Relaxed surfaces of NbSe2 (P63/mmc)

Miller indices refer to the conventional cell with roughly a = 3.5 Å, c = 13.1 Å. A slab's termination, or an adsorbate's site, needn't be the most stable one. Unless it was free, the lattice is the bulk crystal's, which may come from another functional.

A (0001) slab (2 Nb and 4 Se atoms, net moment 1.8 μB), relaxed in r2SCAN:
6
Lattice="3.4904 0 0 -1.7452 3.0228 0 0 0 24.7955" pbc="T T F"
Se 1.745 1.008 7.394
Nb 0 0 9.063
Se 1.745 1.008 10.725
Se 0 2.015 14.071
Nb 0 0 15.733
Se 0 2.015 17.401
